Relaxed surfaces of VTi2N3 (Pnma)

Miller indices refer to the conventional cell with roughly a = 6.0 Å, b = 4.2 Å, c = 8.9 Å. A slab's termination, or an adsorbate's site, needn't be the most stable one. Unless it was free, the lattice is the bulk crystal's, which may come from another functional.

A (010) slab (72 N, 48 Ti and 24 V atoms), relaxed in r2SCAN:
144
Lattice="5.9607 0 0 0 17.8544 0 0 0 25.312" pbc="T T F"
N 0.753 0.755 7.347
N 3.715 0.753 7.348
N 3.747 3.688 7.3
N 0.737 6.684 7.348
N 3.702 6.671 7.337
N 0.753 9.682 7.347
N 3.715 9.68 7.348
N 3.747 12.616 7.3
N 0.737 15.611 7.348
N 3.702 15.598 7.337
N 0.747 3.694 7.364
N 0.747 12.621 7.364
Ti 5.218 2.198 7.507
Ti 2.241 2.252 7.504
V 2.269 5.186 7.505
Ti 5.219 5.229 7.486
V 5.176 8.131 7.49
Ti 2.219 8.163 7.497
Ti 5.218 11.125 7.507
Ti 2.241 11.179 7.504
V 2.269 14.113 7.505
Ti 5.219 14.156 7.486
Ti 2.219 17.091 7.497
V 5.176 17.059 7.49
V 3.73 3.733 9.448
V 3.73 12.66 9.448
V 0.766 0.743 9.532
Ti 3.749 0.716 9.493
N 2.254 2.245 9.472
N 5.235 2.229 9.479
Ti 0.777 3.759 9.503
N 2.231 5.22 9.521
N 5.229 5.218 9.467
Ti 0.751 6.743 9.495
Ti 3.724 6.664 9.493
N 2.249 8.185 9.478
N 5.22 8.194 9.482
Ti 3.749 9.643 9.493
V 0.766 9.67 9.532
N 2.254 11.172 9.472
N 5.235 11.156 9.479
Ti 0.777 12.686 9.503
N 2.231 14.147 9.521
N 5.229 14.145 9.467
Ti 3.724 15.591 9.493
Ti 0.751 15.67 9.495
N 2.249 17.112 9.478
N 5.22 17.121 9.482
N 0.749 0.768 11.622
N 3.712 0.777 11.616
Ti 5.212 2.211 11.602
Ti 2.235 2.296 11.595
N 0.734 3.732 11.621
N 3.735 3.735 11.569
V 2.225 5.218 11.649
Ti 5.207 5.218 11.576
N 0.729 6.719 11.614
N 3.707 6.707 11.621
Ti 2.223 8.214 11.565
V 5.191 8.205 11.579
N 0.749 9.695 11.622
N 3.712 9.704 11.616
Ti 5.212 11.138 11.602
Ti 2.235 11.223 11.595
N 0.734 12.659 11.621
N 3.735 12.662 11.569
V 2.225 14.146 11.649
Ti 5.207 14.145 11.576
N 0.729 15.646 11.614
N 3.707 15.635 11.621
Ti 2.223 17.141 11.565
V 5.191 17.132 11.579
V 0.77 0.777 13.733
Ti 3.737 0.768 13.747
N 2.254 2.274 13.691
N 5.231 2.263 13.698
Ti 0.754 3.764 13.736
V 3.736 3.763 13.663
N 2.226 5.247 13.743
N 5.226 5.25 13.691
Ti 3.726 6.686 13.717
Ti 0.749 6.771 13.71
N 2.249 8.205 13.696
N 5.212 8.214 13.69
V 0.77 9.704 13.733
Ti 3.737 9.695 13.747
N 2.254 11.201 13.691
N 5.231 11.19 13.698
Ti 0.754 12.691 13.736
V 3.736 12.691 13.663
N 2.226 14.174 13.743
N 5.226 14.177 13.691
Ti 3.726 15.613 13.717
Ti 0.749 15.698 13.71
N 2.249 17.132 13.696
N 5.212 17.141 13.69
N 0.74 0.788 15.83
N 3.712 0.797 15.834
Ti 5.209 2.239 15.817
Ti 2.236 2.318 15.819
N 0.732 3.764 15.845
N 3.73 3.762 15.791
Ti 5.184 5.223 15.809
N 3.707 6.737 15.84
N 0.725 6.753 15.833
V 5.195 8.239 15.78
Ti 2.212 8.266 15.819
N 0.74 9.715 15.83
N 3.712 9.724 15.834
Ti 2.236 11.245 15.819
Ti 5.209 11.166 15.817
N 0.732 12.691 15.845
N 3.73 12.689 15.791
Ti 5.184 14.15 15.809
N 0.725 15.68 15.833
N 3.707 15.664 15.84
Ti 2.212 17.193 15.819
V 5.195 17.166 15.78
V 2.231 5.249 15.864
V 2.231 14.176 15.864
Ti 3.741 0.818 17.815
V 0.785 0.85 17.822
Ti 0.741 3.753 17.826
V 3.692 3.796 17.807
Ti 3.72 6.729 17.808
Ti 0.742 6.784 17.805
Ti 3.741 9.746 17.815
V 0.785 9.778 17.822
Ti 0.741 12.68 17.826
V 3.692 12.723 17.807
Ti 0.742 15.711 17.805
Ti 3.72 15.657 17.808
N 5.214 5.288 17.948
N 5.214 14.215 17.948
N 2.258 2.311 17.975
N 5.224 2.298 17.964
N 2.213 5.293 18.012
N 2.245 8.229 17.964
N 5.208 8.227 17.965
N 2.258 11.238 17.975
N 5.224 11.225 17.964
N 2.213 14.221 18.012
N 2.245 17.156 17.964
N 5.208 17.154 17.965

A (102) slab (72 N, 48 Ti and 24 V atoms), relaxed in r2SCAN:
144
Lattice="8.4426 0 0 4.1636 14.8933 0 0 0 25.1445" pbc="T T F"
N 1.056 1.279 7.327
N 5.278 1.279 7.327
V 3.136 1.405 7.475
V 7.358 1.405 7.475
N 3.158 3.307 7.606
N 7.379 3.307 7.606
Ti 1.035 3.27 7.782
Ti 5.256 3.27 7.782
N 5.282 5.309 7.932
N 9.504 5.309 7.932
V 3.196 5.273 8.111
V 7.417 5.273 8.111
N 3.146 7.34 8.215
N 7.367 7.34 8.215
Ti 5.249 7.278 8.385
Ti 9.47 7.278 8.385
N 5.239 9.381 8.509
N 9.46 9.381 8.509
Ti 3.13 9.363 8.698
Ti 7.351 9.363 8.698
N 7.325 11.436 8.807
N 11.547 11.436 8.807
Ti 5.209 11.413 9.006
Ti 9.43 11.413 9.006
N 5.205 13.479 9.131
N 9.427 13.479 9.131
Ti 1.037 0.601 9.174
Ti 5.258 0.601 9.174
N 3.145 0.7 9.33
N 7.366 0.7 9.33
Ti 7.317 13.427 9.274
Ti 11.538 13.427 9.274
N 1.027 2.831 9.713
N 5.248 2.831 9.713
Ti 3.139 2.864 9.766
Ti 7.36 2.864 9.766
N 3.099 4.916 10.069
V 5.206 4.93 10.077
N 7.32 4.916 10.069
V 9.427 4.93 10.077
Ti 3.122 6.981 10.337
N 5.232 6.996 10.349
Ti 7.343 6.981 10.337
N 9.454 6.996 10.349
N 3.142 9.084 10.642
V 5.26 9.075 10.641
N 7.363 9.084 10.642
V 9.481 9.075 10.641
N 5.183 11.168 10.942
N 9.405 11.168 10.942
V 7.288 11.161 10.96
V 11.509 11.161 10.96
N 7.313 13.263 11.233
N 11.534 13.263 11.233
Ti 5.202 13.309 11.308
Ti 9.423 13.309 11.308
N 1.044 0.435 11.501
N 5.265 0.435 11.501
V 3.158 0.461 11.46
V 7.379 0.461 11.46
Ti 1.025 2.458 11.805
N 3.137 2.521 11.8
Ti 5.246 2.458 11.805
N 7.359 2.521 11.8
N 5.24 4.59 12.129
N 9.461 4.59 12.129
Ti 3.136 4.642 12.151
Ti 7.357 4.642 12.151
N 3.111 6.694 12.432
Ti 5.222 6.705 12.427
N 7.332 6.694 12.432
Ti 9.443 6.705 12.427
Ti 3.106 8.767 12.718
N 5.217 8.779 12.713
Ti 7.327 8.767 12.718
N 9.438 8.779 12.713
Ti 5.191 10.831 12.993
Ti 9.413 10.831 12.993
N 3.087 10.883 13.015
N 7.309 10.883 13.015
N 5.19 12.952 13.344
Ti 7.303 13.015 13.34
N 9.411 12.952 13.344
Ti 11.524 13.015 13.34
N 3.12 0.144 13.643
N 7.341 0.144 13.643
V 1.006 0.118 13.684
V 5.227 0.118 13.684
Ti 3.125 2.163 13.836
Ti 7.347 2.163 13.836
N 1.014 2.209 13.911
N 5.236 2.209 13.911
N 3.144 4.305 14.202
V 5.26 4.312 14.185
N 7.365 4.305 14.202
V 9.482 4.312 14.185
V 3.068 6.397 14.503
N 5.185 6.389 14.502
V 7.289 6.397 14.503
N 9.407 6.389 14.502
N 3.095 8.477 14.796
Ti 5.205 8.491 14.808
N 7.316 8.477 14.796
Ti 9.426 8.491 14.808
V 3.121 10.543 15.067
V 7.343 10.543 15.067
N 5.229 10.557 15.075
N 9.45 10.557 15.075
Ti 5.189 12.609 15.378
N 7.301 12.642 15.431
Ti 9.41 12.609 15.378
N 11.522 12.642 15.431
N 5.182 14.773 15.815
N 9.403 14.773 15.815
Ti 1.01 2.045 15.87
Ti 5.231 2.045 15.87
N 3.122 1.994 16.013
N 7.343 1.994 16.013
Ti 7.29 14.872 15.97
Ti 11.511 14.872 15.97
Ti 3.119 4.06 16.139
Ti 7.34 4.06 16.139
N 5.223 4.037 16.337
N 9.445 4.037 16.337
Ti 5.198 6.11 16.446
Ti 9.419 6.11 16.446
N 3.088 6.092 16.635
N 7.31 6.092 16.635
Ti 3.079 8.194 16.759
Ti 7.3 8.194 16.759
N 5.181 8.133 16.929
N 9.403 8.133 16.929
V 5.131 10.2 17.034
V 9.353 10.2 17.034
N 3.045 10.164 17.213
N 7.266 10.164 17.213
Ti 7.292 12.203 17.363
Ti 11.513 12.203 17.363
N 5.169 12.166 17.538
N 9.391 12.166 17.538
V 5.191 14.068 17.669
V 9.412 14.068 17.669
N 7.271 14.193 17.817
N 11.492 14.193 17.817

A (101) slab (72 N, 48 Ti and 24 V atoms), relaxed in r2SCAN with the first 56 atoms held:
144
Lattice="8.4426 0 0 4.1636 10.7341 0 0 0 29.1611" pbc="T T F"
Ti 1.036 1.405 11.889
N 3.146 1.448 11.897
Ti 5.257 1.405 11.889
N 7.367 1.448 11.897
N 5.218 10.112 12.348
Ti 7.326 10.108 12.307
N 9.439 10.112 12.348
Ti 11.547 10.108 12.307
N 7.33 8.046 12.728
N 11.552 8.046 12.728
Ti 5.223 8.05 12.769
Ti 9.444 8.05 12.769
Ti 3.128 6.019 13.186
N 5.239 5.976 13.179
Ti 7.349 6.019 13.186
N 9.46 5.976 13.179
N 3.136 3.932 13.565
Ti 5.244 3.893 13.577
N 7.358 3.932 13.565
Ti 9.465 3.893 13.577
N 1.053 1.854 13.977
V 3.171 1.863 13.966
N 5.275 1.854 13.977
V 7.393 1.863 13.966
N 7.321 10.539 14.383
N 11.542 10.539 14.383
Ti 5.21 10.562 14.42
Ti 9.431 10.562 14.42
N 5.192 8.462 14.806
V 7.295 8.469 14.793
N 9.413 8.462 14.806
V 11.517 8.469 14.793
N 3.135 6.386 15.227
V 5.253 6.379 15.24
N 7.357 6.386 15.227
V 9.475 6.379 15.24
Ti 3.118 4.286 15.613
N 5.228 4.309 15.65
Ti 7.339 4.286 15.613
N 9.449 4.309 15.65
V 0.992 2.251 16.068
N 3.11 2.26 16.056
V 5.213 2.251 16.068
N 7.331 2.26 16.056
N 1.027 0.182 16.468
Ti 3.141 0.221 16.457
N 5.249 0.182 16.468
Ti 7.362 0.221 16.457
Ti 5.199 8.829 16.847
Ti 9.421 8.829 16.847
N 7.309 8.872 16.854
N 11.531 8.872 16.854
Ti 3.104 6.798 17.264
N 5.218 6.802 17.305
Ti 7.326 6.798 17.264
N 9.439 6.802 17.305
N 1.034 2.509 7.347
N 5.255 2.509 7.347
Ti 3.152 2.424 7.497
Ti 7.373 2.424 7.497
N 3.156 0.526 7.772
N 7.377 0.526 7.772
Ti 1.041 0.557 7.972
Ti 5.262 0.557 7.972
N 5.23 9.224 8.182
N 9.451 9.224 8.182
Ti 7.341 9.284 8.36
Ti 11.562 9.284 8.36
N 3.127 7.228 8.572
N 7.348 7.228 8.572
Ti 5.24 7.244 8.75
Ti 9.462 7.244 8.75
N 5.269 5.218 8.984
N 9.49 5.218 8.984
V 3.147 5.283 9.16
V 7.368 5.283 9.16
N 3.146 3.14 9.343
N 7.367 3.14 9.343
Ti 5.258 3.273 9.3
Ti 9.48 3.273 9.3
N 1.02 1.012 9.848
N 5.241 1.012 9.848
V 3.126 1.046 9.863
V 7.348 1.046 9.863
V 5.244 9.67 10.313
N 7.351 9.697 10.274
V 9.465 9.67 10.313
N 11.572 9.697 10.274
Ti 3.119 7.602 10.694
N 5.229 7.608 10.692
Ti 7.34 7.602 10.694
N 9.451 7.608 10.692
N 3.117 5.565 11.112
V 5.23 5.551 11.129
N 7.339 5.565 11.112
V 9.451 5.551 11.129
Ti 3.14 3.504 11.448
Ti 7.362 3.504 11.448
N 5.25 3.488 11.459
N 9.471 3.488 11.459
N 3.108 4.746 17.735
N 7.33 4.746 17.735
Ti 5.221 4.76 17.763
Ti 9.443 4.76 17.763
Ti 3.127 2.74 18.139
N 5.237 2.678 18.128
Ti 7.348 2.74 18.139
N 9.458 2.678 18.128
Ti 1.024 0.589 18.492
N 3.137 0.633 18.543
Ti 5.246 0.589 18.492
N 7.358 0.633 18.543
N 5.223 9.29 18.905
V 7.336 9.305 18.895
N 9.444 9.29 18.905
V 11.557 9.305 18.895
N 3.096 7.238 19.346
N 7.317 7.238 19.346
Ti 5.207 7.261 19.328
Ti 9.428 7.261 19.328
V 3.069 5.038 19.877
V 7.29 5.038 19.877
N 5.195 5.147 19.856
N 9.416 5.147 19.856
V 5.26 2.945 20.107
V 9.482 2.945 20.107
N 3.148 3.013 20.238
N 7.369 3.013 20.238
Ti 3.117 0.989 20.483
Ti 7.338 0.989 20.483
N 1.014 0.998 20.62
N 5.235 0.998 20.62
V 5.144 9.671 20.855
V 9.366 9.671 20.855
N 7.275 9.745 21.04
N 11.496 9.745 21.04
Ti 3.077 7.714 21.253
Ti 7.298 7.714 21.253
N 5.18 7.701 21.438
N 9.402 7.701 21.438
Ti 5.19 5.807 21.705
Ti 9.412 5.807 21.705
N 3.075 5.756 21.885
N 7.296 5.756 21.885
